Relaxed surfaces of Mn3N2 (I4/mmm)

Miller indices refer to the conventional cell with roughly a = 2.9 Å, c = 12.1 Å. A slab's termination, or an adsorbate's site, needn't be the most stable one. Unless it was free, the lattice is the bulk crystal's, which may come from another functional.

A (001) slab (6 Mn and 4 N atoms), relaxed in r2SCAN:
10
Lattice="2.9623 0 0 0 2.9623 0 0 0 24.3227" pbc="T T F"
N 0 0 7.217
Mn 1.481 1.481 7.24
Mn 0 0 9.15
N 0 0 11.088
Mn 1.481 1.481 11.147
Mn 0 0 13.175
N 1.481 1.481 13.235
Mn 1.481 1.481 15.172
Mn 0 0 17.083
N 1.481 1.481 17.106

A (110) slab (36 Mn and 24 N atoms), relaxed in r2SCAN:
60
Lattice="4.1893 0 0 0 12.0551 0 0 0 24.7532" pbc="T T F"
Mn 0 2.064 7.117
Mn 2.095 3.963 7.117
Mn 2.095 8.092 7.117
Mn 0 9.991 7.117
Mn 2.095 0 7.165
N 2.095 1.925 7.165
N 0 4.103 7.165
Mn 0 6.028 7.165
N 0 7.953 7.165
N 2.095 10.13 7.165
Mn 2.095 2.004 9.224
Mn 0 4.023 9.224
Mn 0 8.032 9.224
Mn 2.095 10.051 9.224
Mn 0 0 9.283
N 0 1.938 9.295
N 2.095 4.09 9.295
Mn 2.095 6.028 9.283
N 2.095 7.965 9.295
N 0 10.117 9.295
N 2.095 1.936 11.34
Mn 0 1.999 11.332
Mn 2.095 4.029 11.332
N 0 4.092 11.34
N 0 7.964 11.34
Mn 2.095 8.027 11.332
Mn 0 10.056 11.332
N 2.095 10.119 11.34
Mn 2.095 0 11.353
Mn 0 6.028 11.353
Mn 0 0 13.4
N 0 1.936 13.413
Mn 2.095 1.999 13.421
Mn 0 4.029 13.421
N 2.095 4.092 13.413
Mn 2.095 6.028 13.4
Mn 0 8.027 13.421
N 2.095 7.964 13.413
N 0 10.119 13.413
Mn 2.095 10.056 13.421
Mn 2.095 0 15.47
N 2.095 1.938 15.458
Mn 0 2.004 15.529
Mn 2.095 4.023 15.529
N 0 4.09 15.458
Mn 0 6.028 15.47
N 0 7.965 15.458
Mn 2.095 8.032 15.529
Mn 0 10.051 15.529
N 2.095 10.117 15.458
Mn 0 0 17.588
N 0 1.925 17.588
Mn 2.095 2.064 17.636
Mn 0 3.963 17.636
N 2.095 4.103 17.588
Mn 2.095 6.028 17.588
N 2.095 7.953 17.588
Mn 0 8.092 17.636
Mn 2.095 9.991 17.636
N 0 10.13 17.588

A (112) slab (36 Mn and 24 N atoms), relaxed in r2SCAN:
60
Lattice="4.1893 0 0 0 12.7623 0 0 0 25.4908" pbc="T T F"
N 2.095 3.892 7.236
Mn 0 3.956 7.183
Mn 0 10.337 7.183
N 2.095 10.273 7.236
Mn 2.095 5.645 7.922
Mn 2.095 12.026 7.923
N 2.095 1.071 8.528
Mn 0 1.15 8.479
Mn 0 7.531 8.48
N 2.095 7.452 8.528
Mn 2.095 3.04 8.998
Mn 2.095 9.422 8.999
N 0 3.113 9.148
N 0 9.494 9.148
Mn 0 4.933 9.882
Mn 0 11.314 9.882
N 0 0.399 10.492
Mn 2.095 0.508 10.452
N 0 6.78 10.492
Mn 2.095 6.889 10.453
Mn 0 2.405 11.084
N 2.095 2.471 11.119
Mn 0 8.786 11.084
N 2.095 8.852 11.12
Mn 2.095 4.297 11.778
Mn 2.095 10.678 11.778
N 2.095 6.137 12.404
Mn 0 6.197 12.434
N 2.095 12.518 12.404
Mn 0 12.578 12.434
N 0 1.812 13.087
Mn 2.095 1.752 13.056
Mn 2.095 8.133 13.056
N 0 8.193 13.087
Mn 0 3.652 13.713
Mn 0 10.034 13.713
N 0 5.478 14.371
Mn 2.095 5.544 14.407
N 0 11.859 14.371
Mn 2.095 11.926 14.407
Mn 0 1.06 15.038
N 2.095 1.169 14.998
Mn 0 7.441 15.038
N 2.095 7.55 14.998
Mn 2.095 3.016 15.609
Mn 2.095 9.397 15.609
N 2.095 4.837 16.343
N 2.095 11.218 16.343
Mn 0 4.909 16.492
Mn 0 11.29 16.492
Mn 2.095 0.418 17.011
N 0 0.497 16.963
Mn 2.095 6.799 17.011
N 0 6.878 16.963
Mn 0 2.304 17.568
Mn 0 8.685 17.568
Mn 2.095 3.993 18.308
N 0 4.057 18.255
N 0 10.438 18.255
Mn 2.095 10.375 18.308

A (114) slab (42 Mn and 28 N atoms), relaxed in r2SCAN:
70
Lattice="4.1893 0 0 0 14.6808 0 0 0 28.6115" pbc="T T F"
Mn 0 11.814 7.316
N 2.095 11.797 7.368
Mn 2.095 13.457 8.292
Mn 0 3.436 8.928
N 2.095 3.368 8.967
N 0 10.638 9.033
Mn 2.095 10.699 8.983
N 2.095 0.309 9.434
Mn 0 0.414 9.44
Mn 2.095 4.878 10.087
Mn 0 12.242 10.118
Mn 2.095 2.07 10.443
N 0 2.112 10.61
N 2.095 9.54 10.633
Mn 0 9.55 10.656
Mn 0 6.539 11.146
N 2.095 6.445 11.169
N 0 13.851 11.181
Mn 2.095 13.939 11.161
Mn 0 3.672 11.8
Mn 2.095 11.053 11.815
Mn 2.095 8.2 12.182
Mn 0 0.912 12.292
N 2.095 0.988 12.309
N 0 8.287 12.28
N 2.095 12.7 12.839
N 0 5.283 12.886
Mn 2.095 5.39 12.885
Mn 0 12.723 12.892
Mn 2.095 2.54 13.479
Mn 0 9.857 13.462
Mn 0 7.058 13.997
Mn 2.095 14.413 14.015
N 2.095 7.111 14.05
N 0 14.477 14.07
Mn 0 4.204 14.624
N 2.095 4.15 14.571
N 0 11.465 14.55
Mn 2.095 11.529 14.606
Mn 2.095 8.721 15.142
Mn 0 1.404 15.159
Mn 2.095 5.871 15.736
N 0 5.978 15.734
Mn 0 13.218 15.729
N 2.095 13.242 15.781
N 0 2.974 16.341
Mn 0 10.349 16.328
N 2.095 10.273 16.312
Mn 2.095 3.061 16.439
Mn 2.095 0.208 16.806
Mn 0 7.589 16.821
N 0 12.09 17.439
Mn 0 4.722 17.475
N 2.095 4.816 17.452
Mn 2.095 12.003 17.46
Mn 0 1.711 17.964
N 2.095 1.721 17.988
N 0 9.149 18.011
Mn 2.095 9.19 18.178
Mn 2.095 6.383 18.533
Mn 0 13.699 18.503
Mn 0 10.847 19.181
N 2.095 10.952 19.186
N 0 0.622 19.588
Mn 2.095 0.561 19.637
Mn 0 7.825 19.692
N 2.095 7.893 19.654
Mn 2.095 12.485 20.328
Mn 0 14.128 21.304
N 2.095 14.145 21.252
